Relaxed crystal structures

Cr4B (P63mc), relaxed in r2SCAN:
{"group": "P6_3mc", "cell": {"a": 3.955, "c": 8.46}, "sites": [["Cr", "2a", 0, 0, 0], ["Cr", "2b", "1/3", "2/3", 0.0997], ["Cr", "2b", "1/3", "2/3", 0.3934], ["Cr", "2b", "1/3", "2/3", 0.7867], ["B", "2a", 0, 0, 0.2499]]}

Cr4B (Cmcm), relaxed in r2SCAN:
{"group": "Cmcm", "cell": {"a": 2.924, "b": 25.651, "c": 2.922}, "sites": [["Cr", "4c", 0, 0.0459, 0.25], ["Cr", "4c", 0, 0.3916, 0.25], ["Cr", "4c", 0, 0.1633, 0.25], ["Cr", "4c", 0, 0.2785, 0.25], ["B", "4c", 0, 0.4808, 0.25]]}

Cr4B (Cmcm), relaxed in r2SCAN:
{"group": "Cmcm", "cell": {"a": 2.931, "b": 9.013, "c": 8.488}, "sites": [["Cr", "4a", 0, 0, 0], ["Cr", "8f", 0, 0.3039, 0.0987], ["Cr", "4c", 0, 0.5867, 0.25], ["B", "4c", 0, 0.9066, 0.25]]}

Cr4B (P4/mcc), relaxed in r2SCAN:
{"group": "P4/mcc", "cell": {"a": 5.213, "c": 4.622}, "sites": [["Cr", "8m", 0.1914, 0.3146, 0], ["B", "2a", 0, 0, 0.25]]}

Cr4B (P-4m2), relaxed in r2SCAN:
{"group": "P-4m2", "cell": {"a": 2.932, "c": 102.225}, "sites": [["Cr", "2g", 0, 0.5, 0.008], ["Cr", "2f", 0.5, 0.5, 0.03], ["Cr", "2e", 0, 0, 0.0459], ["Cr", "2g", 0, 0.5, 0.0679], ["Cr", "2g", 0.5, 0, 0.0839], ["Cr", "2e", 0, 0, 0.1059], ["Cr", "2f", 0.5, 0.5, 0.1219], ["Cr", "2g", 0.5, 0, 0.1443], ["Cr", "2g", 0, 0.5, 0.16], ["Cr", "2g", 0.5, 0, 0.1738], ["Cr", "2g", 0, 0.5, 0.1884], ["Cr", "2g", 0.5, 0, 0.2028], ["Cr", "2g", 0, 0.5, 0.2173], ["Cr", "2g", 0.5, 0, 0.2318], ["Cr", "2g", 0, 0.5, 0.2463], ["Cr", "2g", 0.5, 0, 0.2608], ["Cr", "2g", 0, 0.5, 0.2753], ["Cr", "2g", 0.5, 0, 0.2898], ["Cr", "2g", 0, 0.5, 0.3043], ["Cr", "2g", 0.5, 0, 0.3188], ["Cr", "2g", 0, 0.5, 0.3333], ["Cr", "2g", 0.5, 0, 0.3478], ["Cr", "2g", 0, 0.5, 0.3623], ["Cr", "2g", 0.5, 0, 0.3768], ["Cr", "2g", 0, 0.5, 0.3913], ["Cr", "2g", 0.5, 0, 0.4058], ["Cr", "2g", 0, 0.5, 0.4203], ["Cr", "2g", 0.5, 0, 0.4348], ["Cr", "2g", 0, 0.5, 0.4493], ["Cr", "2g", 0.5, 0, 0.4638], ["Cr", "2g", 0, 0.5, 0.4783], ["Cr", "2g", 0.5, 0, 0.4928], ["B", "2g", 0.5, 0, 0.014], ["B", "2e", 0, 0, 0.0239], ["B", "2f", 0.5, 0.5, 0.052], ["B", "2g", 0.5, 0, 0.0619], ["B", "2g", 0, 0.5, 0.0899], ["B", "2f", 0.5, 0.5, 0.0998], ["B", "2e", 0, 0, 0.1279], ["B", "2g", 0, 0.5, 0.1376]]}

Cr4B (Pmmm), relaxed in r2SCAN:
{"group": "Pmmm", "cell": {"a": 2.95, "b": 2.945, "c": 25.746}, "sites": [["Cr", "1a", 0, 0, 0], ["Cr", "2r", 0, 0.5, 0.095], ["Cr", "2s", 0.5, 0, 0.1579], ["Cr", "2r", 0, 0.5, 0.2122], ["Cr", "2s", 0.5, 0, 0.2706], ["Cr", "2r", 0, 0.5, 0.3275], ["Cr", "2s", 0.5, 0, 0.3851], ["Cr", "2r", 0, 0.5, 0.4425], ["Cr", "1d", 0.5, 0, 0.5], ["B", "2t", 0.5, 0.5, 0.0332], ["B", "2s", 0.5, 0, 0.0694]]}

Cr4B (P-4m2), no spin, relaxed in r2SCAN:
{"group": "P-4m2", "cell": {"a": 2.856, "c": 99.013}, "sites": [["Cr", "2g", 0, 0.5, 0.0083], ["Cr", "2f", 0.5, 0.5, 0.0314], ["Cr", "2e", 0, 0, 0.048], ["Cr", "2g", 0, 0.5, 0.0711], ["Cr", "2g", 0.5, 0, 0.0876], ["Cr", "2e", 0, 0, 0.1107], ["Cr", "2f", 0.5, 0.5, 0.1273], ["Cr", "2g", 0.5, 0, 0.1508], ["Cr", "2g", 0, 0.5, 0.1665], ["Cr", "2g", 0.5, 0, 0.18], ["Cr", "2g", 0, 0.5, 0.1944], ["Cr", "2g", 0.5, 0, 0.2085], ["Cr", "2g", 0, 0.5, 0.2228], ["Cr", "2g", 0.5, 0, 0.237], ["Cr", "2g", 0, 0.5, 0.2512], ["Cr", "2g", 0.5, 0, 0.2654], ["Cr", "2g", 0, 0.5, 0.2797], ["Cr", "2g", 0.5, 0, 0.2939], ["Cr", "2g", 0, 0.5, 0.3081], ["Cr", "2g", 0.5, 0, 0.3223], ["Cr", "2g", 0, 0.5, 0.3365], ["Cr", "2g", 0.5, 0, 0.3507], ["Cr", "2g", 0, 0.5, 0.365], ["Cr", "2g", 0.5, 0, 0.3792], ["Cr", "2g", 0, 0.5, 0.3934], ["Cr", "2g", 0.5, 0, 0.4076], ["Cr", "2g", 0, 0.5, 0.4218], ["Cr", "2g", 0.5, 0, 0.436], ["Cr", "2g", 0, 0.5, 0.4502], ["Cr", "2g", 0.5, 0, 0.4645], ["Cr", "2g", 0, 0.5, 0.4787], ["Cr", "2g", 0.5, 0, 0.4929], ["B", "2g", 0.5, 0, 0.0147], ["B", "2e", 0, 0, 0.025], ["B", "2f", 0.5, 0.5, 0.0543], ["B", "2g", 0.5, 0, 0.0647], ["B", "2g", 0, 0.5, 0.094], ["B", "2f", 0.5, 0.5, 0.1044], ["B", "2e", 0, 0, 0.1337], ["B", "2g", 0, 0.5, 0.1439]]}

Cr4B (Cmcm), relaxed in r2SCAN:
{"group": "Cmcm", "cell": {"a": 2.933, "b": 76.694, "c": 2.929}, "sites": [["Cr", "4c", 0, 0.0146, 0.25], ["Cr", "4c", 0, 0.464, 0.25], ["Cr", "4c", 0, 0.5659, 0.25], ["Cr", "4c", 0, 0.6051, 0.25], ["Cr", "4c", 0, 0.6438, 0.25], ["Cr", "4c", 0, 0.6824, 0.25], ["Cr", "4c", 0, 0.721, 0.25], ["Cr", "4c", 0, 0.7597, 0.25], ["Cr", "4c", 0, 0.7983, 0.25], ["Cr", "4c", 0, 0.8369, 0.25], ["Cr", "4c", 0, 0.8754, 0.25], ["Cr", "4c", 0, 0.9132, 0.25], ["B", "4c", 0, 0.044, 0.25], ["B", "4c", 0, 0.4934, 0.25], ["B", "4c", 0, 0.943, 0.25]]}
